Relaxed structures: amorphous SiO2/HfO2 with an oxide layer of 50% Li and 50% Pr

Each slab has the added oxide between SiO2 below and HfO2 above. Learned potentials melted, quenched and relaxed it. DFT then relaxed only its middle, for up to 12 steps.

A slab (Hf24Li4O104Pr4Si24), relaxed in r2SCAN:
160
Lattice="10.5 0 0 0 10.5 0 0 0 29" pbc="T T F"
O 4.233 2.712 5.55
O 6.726 3.791 5.48
O 1.91 1.123 5.939
O 9.252 4.657 5.976
O 4.84 5.424 6.143
Si 5.255 3.833 6.165
O 0.233 6.815 6.293
O 0.331 9.541 6.315
Si 3.357 1.663 6.466
Si 7.985 3.82 6.508
O 4.16 0.255 6.694
O 8.288 2.269 6.826
O 8.543 8.26 6.768
Si 10.364 5.351 6.931
Si 10.164 8.204 6.928
Si 1.011 0.326 7.041
O 1.026 4.237 7.074
O 6.202 9.382 7.167
O 4.175 7.852 7.3
Si 4.406 6.244 7.509
Si 4.647 9.438 7.547
O 10.489 1.35 7.746
O 2.946 2.609 7.747
O 5.408 3.419 7.761
Si 7.622 9.087 7.821
O 7.623 4.59 7.898
O 3.037 5.492 7.9
Si 8.918 1.454 8.064
Si 2.288 4.052 8.075
O 8.337 10.475 8.158
O 1.908 10.267 8.265
O 9.9 5.67 8.463
O 10.433 8.205 8.542
O 5.475 5.844 8.718
Si 6.268 4.406 8.751
O 4.267 9.809 9.088
O 7.386 8.302 9.206
O 8.599 2.178 9.462
Si 10.288 6.881 9.469
O 1.87 3.981 9.634
Si 1.416 0.07 9.836
O 6.673 3.745 10.214
O 10.387 0.291 10.333
O 2.243 1.36 10.35
O 1.023 6.337 10.382
O 2.09 9.261 10.543
Si 3.721 9.402 10.565
Si 8.22 3.114 10.712
O 9.311 7.344 10.672
Si 7.968 8.267 10.698
Si 1.925 5.057 10.822
O 3.428 5.606 11.074
O 4.364 8.043 11.078
O 8.133 9.803 11.161
O 8.941 4.355 11.292
O 4.348 2.687 11.39
Si 9.242 0.424 11.519
Si 3.261 1.587 11.592
O 7.031 7.513 11.721
O 3.909 0.039 11.784
O 8.412 1.823 11.788
Si 3.833 6.842 12.053
O 1.436 4.42 12.246
Li 9.673 5.684 12.219
Pr 5.569 3.944 12.847
O 9.982 10.484 12.891
O 2.369 1.928 12.963
O 5.062 6.343 12.952
O 2.614 7.368 12.97
Si 2.144 3.498 13.495
Hf 6.632 7.53 13.599
O 3.509 4.239 13.922
O 9.69 6.078 14.13
O 8.206 8.845 14.128
O 5.329 8.916 14.112
Pr 2.964 9.468 14.139
O 6.288 2.291 14.215
O 7.106 5.666 14.322
Si 9.653 9.652 14.275
O 0.488 8.803 14.619
O 1.135 3.73 14.711
Pr 1.394 6.242 14.717
Pr 6.542 0.247 15.027
Si 8.528 5.522 15.12
O 9.236 0.357 15.347
Li 10.168 2.847 15.321
Li 7.268 3.025 15.572
O 3.982 0.401 15.674
O 8.76 4.036 15.671
O 3.154 7.676 15.754
O 8.323 6.492 16.471
O 7.416 1.674 16.933
O 0.459 6.298 17.081
O 5.49 5.868 17.204
O 10.268 2.306 17.286
Hf 4.266 7.668 17.331
O 8.1 9.291 17.269
O 5.521 9.381 17.262
Hf 9.162 0.583 17.405
O 0.133 9.47 17.356
O 4.898 2.475 17.525
Li 9.165 3.942 17.489
Hf 9.452 7.741 17.542
Hf 4.085 0.471 17.594
Hf 4.181 4.353 17.729
O 2.286 3.888 18.154
O 3.121 9.107 18.212
O 3.157 6.206 18.26
O 2.325 0.97 18.41
O 7.621 4.081 18.622
Hf 6.662 2.252 18.728
Hf 0.993 2.463 18.796
Hf 1.285 5.773 18.776
Hf 6.759 5.88 18.863
Hf 6.807 9.309 18.86
Hf 1.339 9.61 18.885
O 8.034 7.47 19.019
O 7.879 0.615 19.12
O 5.331 0.588 19.301
O 0.024 4.234 19.336
O 5.443 7.631 19.283
O 0.332 7.662 19.278
O 0.002 0.657 19.355
O 5.178 4.316 19.374
O 1.261 2.414 20.977
O 6.511 2.417 20.977
O 1.259 5.904 20.979
O 6.51 5.907 20.979
O 1.257 9.405 20.975
O 6.507 9.41 20.973
O 3.984 2.407 21.177
O 9.232 2.408 21.171
O 3.981 5.905 21.178
O 9.231 5.907 21.175
O 3.979 9.403 21.171
O 9.23 9.408 21.165
Hf 5.093 0.655 21.459
Hf 10.345 0.658 21.457
Hf 5.098 4.157 21.465
Hf 10.348 4.157 21.461
Hf 5.093 7.654 21.461
Hf 10.344 7.657 21.458
Hf 2.509 2.404 22.564
Hf 7.759 2.406 22.561
Hf 2.508 5.902 22.566
Hf 7.759 5.907 22.564
Hf 2.506 9.401 22.562
Hf 7.758 9.407 22.557
O 1.211 0.658 22.931
O 6.462 0.66 22.93
O 1.214 4.157 22.939
O 6.465 4.16 22.94
O 1.211 7.654 22.934
O 6.463 7.661 22.932
O 3.651 0.649 22.984
O 8.903 0.655 22.982
O 3.657 4.152 22.991
O 8.907 4.155 22.985
O 3.652 7.654 22.989
O 8.904 7.66 22.983

A slab (Hf24Li4O104Pr4Si24), relaxed in r2SCAN:
160
Lattice="10.5 0 0 0 10.5 0 0 0 29" pbc="T T F"
O 2.177 1.953 5.248
O 4.917 3.121 5.51
O 10.025 1.533 5.666
O 7.594 2.522 5.763
O 1.139 9.95 5.768
O 7.888 10.375 5.895
Si 1.027 1.058 6.027
Si 3.613 2.255 6.021
O 4.228 0.771 6.195
Si 8.544 1.323 6.311
Si 6.32 3.353 6.347
O 7.317 7.693 6.293
O 6.665 4.953 6.355
O 0.892 7.412 6.507
O 9.104 5.886 6.628
O 3.289 8.769 6.646
O 0.946 4.78 6.849
Si 1.653 8.799 6.815
Si 7.544 6.204 6.935
Si 7.343 9.203 6.895
Si 0.102 6.146 7.157
Si 4.272 9.977 7.165
O 3.107 3.1 7.321
O 5.803 9.532 7.287
O 1.308 1.248 7.632
O 6.145 2.661 7.826
Si 2.081 4.221 7.857
O 8.712 1.345 7.956
O 3.034 5.487 8.212
O 8.376 9.32 8.175
O 1.35 9.315 8.357
O 3.615 0.023 8.55
O 7.179 6.339 8.514
Si 2.012 0.276 8.743
O 10.498 6.438 8.736
Si 8.544 0.18 9.079
Si 5.608 3.153 9.27
O 1.664 3.559 9.291
O 5.303 4.755 9.378
Li 10.147 8.658 9.629
O 9.172 4.564 9.709
O 4.233 2.499 9.819
Si 6.29 5.997 9.808
O 9.85 10.465 9.943
O 7.222 0.28 10.084
O 6.965 2.983 10.137
O 2.001 1.074 10.154
Si 2.626 2.563 10.161
Si 9.919 5.94 10.173
Pr 3.238 6.073 10.378
O 5.375 7.085 10.482
Si 8.055 3.987 10.722
O 9.17 7.212 10.757
O 7.206 5.374 11.039
O 2.615 8.036 11.194
O 0.523 5.478 11.358
O 2.509 3.317 11.57
Si 7.052 0.18 11.729
Li 10.02 10.36 11.82
O 8.879 3.416 11.941
O 6.865 1.665 12.346
O 8.184 9.681 12.321
O 5.674 9.915 12.267
Pr 7.774 7.418 12.621
Si 2.306 8.706 12.605
O 0.878 9.39 12.695
O 10.361 1.463 12.914
O 4.536 4.021 13.027
Si 0.411 5.359 13.012
Si 2.976 3.719 13.052
O 3.279 10.018 13.144
Si 9.475 2.701 13.261
O 2.03 5.079 13.392
Hf 6.272 3.103 13.643
O 9.866 6.42 13.617
Si 4.831 10.238 13.617
O 7.228 4.812 13.655
O 10.378 3.994 13.879
O 2.646 7.678 13.857
O 2.482 2.66 14.137
O 4.984 1.218 14.278
Pr 1.341 0.507 14.387
O 8.322 2.415 14.359
O 5.214 9.182 14.801
O 6.8 7.144 15.033
Pr 8.439 5.354 15.506
O 0.881 8.993 15.492
O 6.192 3.03 15.682
Hf 1.656 3.831 15.711
Hf 2.361 7.691 15.783
Si 5.731 8.037 15.838
O 0.6 2.148 15.988
O 1.55 5.926 16.067
O 8.981 0.154 16.253
Hf 7.84 1.839 16.28
O 3.167 0.394 16.37
Hf 4.598 1.831 16.367
O 3.398 3.487 16.491
O 4.327 7.389 16.508
O 8.856 3.435 16.877
O 6.262 0.726 16.987
O 9.066 7.182 17.008
Hf 10.062 9.117 17.015
O 6.354 8.499 17.296
O 0.834 4.116 17.579
O 1.274 7.922 17.776
O 0.673 0.038 17.931
Hf 10.342 2.175 17.866
Hf 1.122 5.998 18.208
Hf 2.677 0.309 18.33
Li 2.999 3.424 18.335
O 4.326 1.786 18.43
O 8.348 1.52 18.482
Hf 7.093 10.227 18.564
O 1.654 2.098 18.687
O 8.802 9.158 18.717
Hf 8.122 7.242 18.874
Hf 4.888 7.569 18.879
O 3.502 9.005 18.909
O 6.479 6.03 19.044
O 2.956 5.895 19.072
O 9.869 6.025 19.215
O 6.431 8.599 19.648
Li 1.742 8.356 19.766
O 10.015 3.402 19.903
O 6.522 3.347 20.093
O 6.525 0.793 20.246
O 3.064 3.406 20.227
O 2.957 0.821 20.358
O 10.067 1.023 20.413
Hf 4.783 2.368 20.491
Hf 8.292 2.358 20.517
Hf 1.265 2.424 20.663
O 1.249 6.819 20.921
O 4.751 6.819 20.915
O 8.263 6.815 20.919
Hf 3.02 5.285 21.118
Hf 6.525 5.283 21.117
Hf 10.021 5.282 21.119
O 1.269 4.296 21.616
O 4.771 4.299 21.614
O 8.269 4.292 21.625
O 1.254 9.39 21.597
O 4.759 9.391 21.585
O 8.254 9.386 21.6
Hf 3.001 10.491 22.134
Hf 6.502 10.49 22.146
Hf 9.999 10.488 22.145
O 1.259 1.326 22.3
O 4.758 1.326 22.302
O 8.26 1.322 22.318
Hf 1.256 7.722 22.726
Hf 4.757 7.727 22.721
Hf 8.26 7.718 22.727
O 3.01 6.471 22.858
O 6.51 6.473 22.855
O 10.011 6.467 22.864
O 3.012 8.913 23.438
O 6.5 8.911 23.446
O 10.006 8.908 23.446

A slab (Hf24Li4O104Pr4Si24), relaxed in r2SCAN:
160
Lattice="10.5 0 0 0 10.5 0 0 0 28" pbc="T T F"
O 7.251 0.693 5.143
O 4.544 0.043 5.227
O 0.292 7.362 5.174
O 1.915 9.595 5.299
O 9.718 9.804 5.259
O 3.735 7.748 5.369
O 5.562 2.706 5.617
O 0.119 4.393 5.592
Si 0.486 8.895 5.744
Si 3.477 9.357 5.749
Si 5.759 1.071 5.78
Si 8.717 0.44 5.875
O 9.642 1.796 5.874
O 4.323 5.068 5.874
Si 0.344 5.976 6.071
Si 3.5 6.407 6.33
Si 5.507 4.121 6.489
O 1.92 6.02 6.548
Si 10.071 3.192 6.586
O 6.832 5.11 6.621
O 9.479 6.137 7
O 8.28 10.356 7.347
O 5.866 0.78 7.377
O 8.721 3.647 7.351
O 0.529 8.757 7.378
O 3.595 9.379 7.378
Si 8.234 5.179 7.488
O 0.654 3.058 7.802
O 4.152 6.838 7.757
O 6.113 8.684 7.763
O 5.189 3.599 7.997
Si 6.819 10.139 8.03
Si 4.563 8.34 8.182
O 0.574 0.648 8.374
O 2.996 2.067 8.568
Si 1.388 2.013 8.775
Si 0.458 9.596 8.75
O 8.025 5.548 9.041
Si 4.181 3.057 9.155
O 9.474 9.586 9.47
O 7.049 10.433 9.594
O 4.51 8.457 9.77
O 3.343 4.23 9.928
O 1.279 8.793 9.908
O 9.022 1.709 10.181
O 5.173 2.324 10.173
Si 8.516 0.168 10.285
O 1.085 2.317 10.356
Si 8.932 5.512 10.388
O 9.868 6.863 10.425
O 1.951 6.433 10.528
O 9.793 4.18 10.596
Si 0.838 7.53 10.869
Si 10.088 2.625 11.005
Si 3.033 5.358 11.072
O 4.481 6.163 11.14
Li 8.659 8.372 11.074
Si 4.842 7.764 11.2
O 6.485 7.821 11.491
O 7.811 5.582 11.556
Li 5.853 4.884 11.664
O 8.582 10.071 11.748
Si 5.286 2.001 11.787
O 4.051 1.034 12.207
O 6.672 1.313 12.157
O 4.084 8.596 12.293
Li 5.676 10.088 12.348
O 0.618 7.963 12.424
O 5.066 3.437 12.522
O 2.513 4.806 12.466
O 10.193 2.297 12.569
Si 7.268 6.8 12.555
Pr 2.442 2.495 13.03
O 8.602 7.578 12.984
O 6.24 6.046 13.458
Pr 8.412 0.857 13.671
Si 10.01 8.096 13.706
O 9.877 9.592 14.222
O 5.925 9.713 14.165
Pr 3.498 9.361 14.332
Li 2.421 5.565 14.361
Pr 5.587 4.217 14.675
O 2.76 1.041 14.776
O 3.337 3.629 14.92
O 10.409 7.044 14.877
O 7.111 2.396 15.068
O 3.104 7.204 15.13
O 7.098 7.653 15.545
Si 6.299 9.043 15.562
Hf 3.252 2.166 16.392
O 4.898 8.739 16.415
O 7.167 10.106 16.458
O 1.35 3.035 16.743
O 5.17 3.213 16.733
O 4.838 0.797 16.928
Hf 6.684 1.733 16.881
O 8.664 5.512 16.926
O 1.719 5.632 16.868
Hf 10.468 6.776 16.865
O 8.823 1.186 17.038
O 5.249 5.908 17.02
O 1.799 0.504 17.116
Hf 3.356 6.994 17.057
O 1.374 8.126 17.332
Hf 7.176 6.923 17.389
Hf 0.162 1.608 17.489
O 9.052 8.083 17.6
O 7.082 3.191 18.294
Hf 8.387 9.848 18.31
O 3.344 3.193 18.387
Hf 1.669 4.337 18.424
Hf 5.087 4.365 18.419
Hf 5.067 9.82 18.366
O 3.564 8.422 18.518
Hf 8.683 4.335 18.587
O 6.732 8.49 18.552
Hf 1.883 9.635 18.552
O 10.329 3.1 18.772
O 10.381 0.091 18.901
O 6.802 0.538 18.905
O 3.384 5.66 18.89
O 10.426 5.708 18.875
O 6.953 5.622 19
O 3.431 0.369 19.073
O 1.637 4.496 20.606
O 5.136 4.494 20.604
O 8.633 4.496 20.607
O 1.638 9.747 20.603
O 5.135 9.743 20.605
O 8.633 9.746 20.602
O 1.637 1.773 20.799
O 5.135 1.77 20.799
O 8.635 1.772 20.798
O 1.635 7.021 20.797
O 5.135 7.018 20.799
O 8.635 7.021 20.798
Hf 3.385 0.656 21.09
Hf 6.885 0.655 21.089
Hf 10.385 0.658 21.085
Hf 3.384 5.905 21.087
Hf 6.884 5.905 21.09
Hf 10.384 5.907 21.09
Hf 1.637 3.241 22.19
Hf 5.136 3.24 22.187
Hf 8.636 3.241 22.189
Hf 1.636 8.491 22.186
Hf 5.136 8.489 22.188
Hf 8.636 8.492 22.185
O 3.385 2.091 22.616
O 6.886 2.091 22.615
O 10.385 2.093 22.614
O 3.386 4.532 22.56
O 6.883 4.532 22.562
O 10.385 4.535 22.562
O 3.384 7.341 22.612
O 6.885 7.341 22.614
O 10.385 7.344 22.613
O 3.385 9.782 22.561
O 6.886 9.782 22.561
O 10.384 9.784 22.555

A slab (Hf24Li4O104Pr4Si24), relaxed in r2SCAN:
160
Lattice="10.5 0 0 0 10.5 0 0 0 29" pbc="T T F"
O 6.674 5.241 5.467
O 9.338 4.465 5.608
O 5.724 2.921 5.711
O 8.583 6.984 5.697
O 5.652 0.36 5.84
O 3.814 4.537 5.922
O 0.122 8.522 5.939
O 7.84 9.416 5.935
O 0.932 2.723 5.984
Si 8.158 5.497 6.096
O 5.369 8.294 6.087
O 1.144 0.239 6.182
Si 5.435 4.437 6.166
O 3.397 1.702 6.274
O 3.029 6.829 6.303
Si 9.041 8.372 6.353
Si 5.002 1.686 6.457
Si 6.322 9.556 6.501
Si 0.051 3.935 6.561
Si 1.845 1.586 6.684
O 1.177 5.092 6.784
O 2.973 9.179 6.828
Si 1.333 9.261 6.785
Si 2.759 5.348 6.885
Si 4.019 7.942 6.919
O 5.596 4.886 7.728
O 8.157 5.403 7.724
O 5.412 1.902 8.002
O 9.838 3.473 7.956
O 8.956 8.503 7.975
O 6.14 9.698 8.119
O 1.737 1.59 8.304
O 0.969 8.95 8.342
O 4.577 7.365 8.355
O 3.217 5.222 8.467
Si 8.679 4.283 8.774
Si 4.744 5.787 8.781
O 9.903 0.354 9.037
Si 9.995 9.21 8.987
O 7.448 3.324 9.233
Si 6.338 2.146 9.303
Si 0.743 1.186 9.537
O 7.203 0.823 9.718
Si 6.475 9.862 9.684
O 9.257 5.138 9.988
O 5.154 5.542 10.297
O 1.486 0.055 10.432
O 9.943 8.457 10.386
O 7.348 8.702 10.39
O 5.241 2.291 10.52
O 0.399 2.464 10.512
O 5.127 10.088 10.596
Si 8.634 8.325 11.319
Si 4.878 0.972 11.439
Si 9.76 5.617 11.466
O 0.768 5.936 11.711
O 3.262 1.004 11.893
Si 5.375 5.602 11.93
O 8.685 6.827 11.938
Si 2.07 10.293 11.903
Si 10.431 2.825 12.045
Li 7.612 3.377 12.168
O 9.451 4.154 12.288
O 2.827 8.954 12.276
O 9.294 1.663 12.375
O 6.671 4.841 12.434
O 5.418 7.163 12.384
O 8.835 9.47 12.439
O 5.688 1.115 12.806
O 4.071 4.949 12.807
Li 1.672 7.217 12.83
O 0.775 10.496 12.943
Si 9.63 0.242 13.089
O 1.096 2.972 13.132
Hf 4.536 8.588 13.557
Pr 3.454 2.53 13.795
Li 6.871 6.565 13.838
O 3.386 7.146 14.285
Si 3.923 5.623 14.359
O 6.282 8.887 14.394
O 0.341 6.831 14.474
O 9.081 0.211 14.585
O 3.959 10.329 14.625
Pr 0.399 4.74 14.763
Pr 6.508 0.629 14.995
O 5.417 2.809 14.972
O 2.822 4.63 15.034
O 5.432 5.637 14.96
Pr 10.108 8.699 15.406
O 2.72 1.922 15.843
O 8.109 5.565 15.759
Hf 6.536 4.154 15.851
O 7.96 2.602 15.953
O 1.402 9.49 16.327
Hf 3.114 10.314 16.445
O 5.082 0.977 17.121
O 4.006 8.588 17.135
O 5.142 4.239 17.318
O 10.264 4.476 17.319
O 10.351 1.091 17.44
Hf 3.694 2.701 17.353
O 9.617 7.686 17.441
Hf 8.674 5.887 17.632
Hf 8.872 2.355 17.718
O 2.752 1.042 18.235
O 7.675 4.06 18.217
O 7.573 1.073 18.495
O 2.476 3.76 18.475
O 7.035 6.46 18.606
O 1.875 6.589 18.753
Hf 3.537 7.962 18.858
Hf 0.915 0.716 19.018
Hf 5.722 0.857 19.013
Hf 0.871 4.617 19.035
Hf 0.371 7.968 19.032
Hf 5.932 4.789 19.065
O 1.978 9.246 19.093
O 4.963 2.696 19.438
O 10.27 2.732 19.482
O 9.89 6.148 19.543
Li 6.799 8.001 19.549
O 4.89 9.556 19.546
O 4.582 6.251 19.552
O 10.016 9.739 19.58
O 0.755 0.95 21.188
O 6.004 0.941 21.183
O 5.998 4.444 21.178
O 0.749 4.458 21.184
O 6.005 7.94 21.186
O 0.757 7.964 21.195
O 3.474 0.948 21.38
O 8.724 0.949 21.383
O 3.469 4.447 21.371
O 8.721 4.454 21.378
O 3.475 7.95 21.383
O 8.727 7.953 21.39
Hf 4.585 2.699 21.66
Hf 9.834 2.703 21.664
Hf 4.589 6.197 21.661
Hf 9.839 6.203 21.674
Hf 4.59 9.698 21.666
Hf 9.843 9.703 21.678
Hf 7.25 0.946 22.771
Hf 2.001 0.951 22.772
Hf 7.247 4.447 22.766
Hf 2.001 4.451 22.768
Hf 7.252 7.945 22.774
Hf 2.007 7.953 22.778
O 0.701 2.71 23.138
O 5.949 2.698 23.137
O 0.708 6.207 23.148
O 5.954 6.19 23.14
O 5.955 9.694 23.144
O 3.144 2.702 23.19
O 8.392 2.699 23.189
O 3.151 6.197 23.189
O 8.396 6.196 23.199
O 0.706 9.711 23.159
O 3.15 9.703 23.195
O 8.396 9.699 23.201

A slab (Hf24Li4O104Pr4Si24), relaxed in r2SCAN:
160
Lattice="10.5 0 0 0 10.5 0 0 0 28" pbc="T T F"
O 9.456 5.36 5.061
O 6.75 5.894 5.083
O 4.896 7.964 5.057
O 4.37 0.25 5.358
O 1.628 4.806 5.444
O 0.571 7.324 5.358
O 4.18 5.397 5.515
O 2.514 9.02 5.459
Si 5.356 6.507 5.676
O 6.089 2.103 5.824
O 3.513 2.834 5.803
Si 0.357 5.767 5.797
Si 4.083 9.208 5.782
O 0.042 10.028 5.812
Si 8.049 5.33 5.888
Si 1.043 8.726 6.018
Si 3.06 4.377 6.116
Si 4.574 1.642 6.176
O 7.927 3.803 6.396
O 8.487 1.21 6.593
Si 7.349 2.369 6.805
Si 9.803 0.37 7.016
O 8.207 6.273 7.208
O 5.62 6.753 7.259
O 0.142 5.611 7.417
O 4.476 9.098 7.362
O 1.114 8.47 7.61
O 0.369 1.413 7.72
O 2.906 4.525 7.739
O 4.504 1.344 7.78
O 9.441 9.755 8.144
Si 4.758 7.742 8.196
O 6.78 2.412 8.341
Si 9.351 6.058 8.322
O 3.315 7.041 8.363
Si 0.017 8.71 8.768
Si 2.994 5.582 8.938
Si 5.477 1.68 9.024
O 9.581 7.445 9.098
Si 0.477 1.651 9.374
O 5.585 8.156 9.518
O 9.407 5.003 9.566
O 5.872 0.299 9.749
O 0.786 3.188 9.781
O 4.309 5.208 9.793
O 1.618 5.641 9.777
O 1.724 0.895 10.109
O 9.61 1.13 10.071
O 4.678 2.62 10.096
O 0.841 8.975 10.12
O 3.533 9.602 10.134
Si 0.383 4.678 10.267
Si 5.131 9.493 10.38
Si 2.052 9.912 10.711
Si 4.845 4.076 10.795
O 6.401 4.271 11.127
Li 7.264 8.286 11.529
Si 9.156 1.125 11.658
O 7.862 2.088 11.684
O 0.293 4.932 11.84
O 5.606 9.237 11.874
Li 8.941 5.663 12.003
O 3.929 4.343 12.147
O 8.758 10.118 12.172
Si 7.052 3.329 12.329
O 2.04 9.59 12.27
O 8.979 7.572 12.399
O 10.377 1.639 12.528
O 3.518 7.065 12.512
Pr 1.113 7.274 12.934
O 5.81 2.708 13.136
Pr 1.624 2.782 13.096
O 8.022 4.383 13.054
Si 3.803 5.65 13.178
Si 8.97 8.93 13.293
Pr 4.022 9.442 13.64
O 3.352 1.348 13.771
O 2.385 5.206 13.873
O 10.306 8.931 14.238
O 4.996 5.727 14.303
O 7.783 8.962 14.376
Hf 4.874 2.152 14.8
O 0.059 6.259 14.792
O 5.615 0.297 14.947
O 0.187 3.541 14.93
O 2.461 8.205 15.005
Pr 8.524 4.728 15.201
O 5.459 8.113 15.5
O 6.571 3.203 15.57
Hf 1.422 4.843 15.613
O 3.164 3.401 15.75
Si 5.351 6.5 15.72
Hf 6.848 9.622 15.989
Hf 10.197 8.034 16.136
O 6.582 5.84 16.495
O 7.729 1.059 16.847
O 4.053 6.349 16.756
O 8.954 6.581 16.757
Hf 2.685 8.071 16.937
O 1.276 6.465 16.953
O 4.806 1.656 17.076
O 8.747 9.223 17.067
Hf 6.73 2.748 17.435
O 0.95 8.987 17.36
O 1.143 3.868 17.553
Hf 3.279 2.993 17.751
O 8.347 3.979 17.785
O 3.664 9.513 17.755
Li 10.058 2.752 17.901
O 6.357 9.608 18.04
O 5.181 3.927 18.109
Hf 8.16 5.883 18.391
Hf 8.255 0.102 18.538
Hf 4.79 0.27 18.635
Hf 1.309 5.534 18.736
Hf 4.641 5.74 18.679
Li 1.123 0.003 18.821
O 9.843 1.229 18.997
O 3.029 1.479 19.053
O 3.027 4.458 19.067
O 6.418 6.617 19.14
O 2.898 6.921 19.062
O 6.581 1.461 19.155
O 9.965 6.403 19.164
O 1.199 0.215 20.776
O 4.709 0.215 20.778
O 8.2 0.213 20.781
O 1.199 5.465 20.777
O 4.706 5.466 20.779
O 8.2 5.463 20.78
O 1.198 2.739 20.969
O 4.701 2.74 20.971
O 8.198 2.738 20.977
O 1.201 7.99 20.969
O 4.703 7.99 20.972
O 8.201 7.989 20.974
Hf 2.951 1.626 21.26
Hf 6.45 1.623 21.266
Hf 9.948 1.624 21.263
Hf 2.952 6.876 21.26
Hf 6.452 6.873 21.264
Hf 9.95 6.875 21.262
Hf 1.2 4.21 22.358
Hf 4.701 4.21 22.361
Hf 8.2 4.209 22.364
Hf 1.202 9.46 22.359
Hf 4.704 9.46 22.361
Hf 8.203 9.459 22.363
O 6.451 0.25 22.739
O 2.952 0.252 22.729
O 9.951 0.252 22.736
O 2.95 5.502 22.73
O 6.45 5.5 22.737
O 9.949 5.502 22.735
O 2.949 3.062 22.784
O 6.448 3.059 22.791
O 9.951 3.061 22.788
O 2.952 8.312 22.786
O 6.452 8.309 22.79
O 9.954 8.311 22.787

A slab (Hf24Li4O104Pr4Si24), relaxed in r2SCAN:
160
Lattice="10.5 0 0 0 10.5 0 0 0 29" pbc="T T F"
O 3.771 7.743 5.498
O 9.585 5.311 5.601
O 9.465 2.635 5.724
O 9.933 0.17 5.776
O 1.26 6.575 5.775
O 5.697 9.625 5.778
O 1.648 9.165 5.875
O 7.476 1.032 6.138
Si 2.315 7.725 6.194
O 9.752 8.157 6.154
Si 10.224 6.617 6.339
O 6.062 6.858 6.269
Si 5.131 8.196 6.285
Si 9.016 1.282 6.492
O 4.958 1.707 6.475
Si 9.757 3.975 6.529
Si 0.182 9.459 6.492
Si 6.038 0.501 6.601
O 5.662 4.224 6.843
O 0.708 3.971 7.246
Si 4.71 3.021 7.413
O 3.136 3.356 7.441
Si 5.891 5.716 7.443
O 8.655 4.036 7.718
O 2.402 7.455 7.804
O 9.818 6.382 7.911
O 4.741 8.423 7.855
O 9.345 1.273 8.113
O 0.458 9.829 8.067
O 6.136 0.165 8.161
Si 1.774 3.389 8.312
O 4.539 5.926 8.334
O 7.151 5.95 8.432
Si 8.667 5.42 8.552
Si 3.788 7.325 8.611
O 1.317 1.88 8.742
Si 0.189 0.711 8.901
O 5.104 2.772 8.957
O 1.937 4.515 9.487
Si 6.192 10.267 9.743
O 9.086 5.116 10.084
O 3.41 7.748 10.079
O 7.077 9.076 10.212
O 10.434 0.396 10.432
Si 5.875 2.605 10.387
O 4.63 10.129 10.421
O 6.63 1.18 10.487
O 6.892 3.817 10.592
Li 8.61 8.47 10.856
Si 3.558 9.07 10.977
Si 2.286 4.703 11.052
Si 8.21 4.459 11.314
O 2.15 9.737 11.271
O 3.711 5.526 11.367
O 2.389 3.113 11.503
Si 0.55 9.959 11.646
O 4.909 2.54 11.733
O 10.26 8.589 11.746
O 1.193 5.285 12.049
O 7.729 5.835 12.08
Li 0.24 2.897 12.184
O 8.986 3.456 12.279
O 4.189 8.304 12.31
Li 0.055 6.855 12.359
Si 4.054 6.632 12.524
Si 3.519 2.666 12.568
O 0.487 0.475 12.901
O 3.201 1.246 13.259
O 5.474 6.409 13.324
Pr 5.284 0.27 13.506
Si 6.992 5.751 13.53
O 2.935 6.575 13.681
O 3.531 3.795 13.75
O 6.892 4.265 14.047
O 0.658 3.183 14.094
Hf 1.601 4.993 14.215
O 10.445 6.157 14.204
O 7.833 6.763 14.519
Hf 1.21 1.195 14.608
Pr 8.708 3.083 14.834
O 5.563 1.918 15.036
Si 9.257 6.409 15.297
O 5.422 9.474 15.291
Pr 4.364 7.42 15.422
O 2.108 10.025 15.433
O 9.981 1.109 15.623
Hf 4.278 3.372 15.705
O 2.526 2.203 15.886
O 2.597 5.067 15.956
O 9.061 4.962 16.078
O 5.312 5.073 16.235
O 9.725 7.358 16.484
O 2.092 7.708 16.644
Si 1.98 9.282 16.86
Pr 6.061 0.423 17.2
O 7.89 2.012 17.298
O 4.38 2.22 17.494
Hf 9.606 0.824 17.708
O 4.407 7.236 17.669
O 0.848 10.123 17.686
Hf 2.293 1.364 17.774
O 7.415 6.855 17.805
O 3.277 9.81 17.829
O 0.594 2.234 17.92
Hf 2.413 6.054 17.909
O 8.261 9.803 18.006
Hf 5.776 5.754 18.087
Hf 9.439 6.024 18.079
O 0.751 5.275 18.374
O 3.783 4.772 18.571
O 8.884 4.349 18.941
O 5.839 9.5 18.983
O 6.18 4.189 19.178
Hf 7.579 8.35 19.223
Hf 7.749 2.831 19.264
Hf 4.185 8.443 19.32
Hf 4.442 3.057 19.367
Li 0.278 3.554 19.37
O 2.759 1.863 19.623
O 2.604 7.17 19.612
O 9.243 1.533 19.652
O 5.971 1.715 19.679
O 9.258 7.231 19.654
O 5.804 7.085 19.776
O 0.678 3.031 21.376
O 4.183 3.03 21.37
O 7.682 3.031 21.373
O 0.683 8.282 21.387
O 4.184 8.283 21.387
O 7.686 8.285 21.388
O 0.682 0.504 21.574
O 4.182 0.503 21.573
O 7.682 0.504 21.581
O 0.684 5.756 21.574
O 4.184 5.756 21.57
O 7.683 5.758 21.575
Hf 2.432 1.62 21.857
Hf 5.932 1.619 21.858
Hf 9.431 1.622 21.862
Hf 2.434 6.873 21.867
Hf 5.933 6.874 21.867
Hf 9.434 6.874 21.869
Hf 0.682 4.285 22.96
Hf 4.182 4.283 22.955
Hf 7.681 4.283 22.959
Hf 0.682 9.538 22.969
Hf 4.182 9.537 22.97
Hf 7.682 9.536 22.973
O 2.433 2.991 23.326
O 5.931 2.989 23.327
O 9.429 2.991 23.334
O 2.432 8.244 23.34
O 5.934 8.241 23.342
O 9.435 8.243 23.344
O 2.432 0.187 23.391
O 5.929 0.184 23.394
O 9.433 0.186 23.395
O 2.434 5.432 23.388
O 5.93 5.43 23.388
O 9.432 5.431 23.388
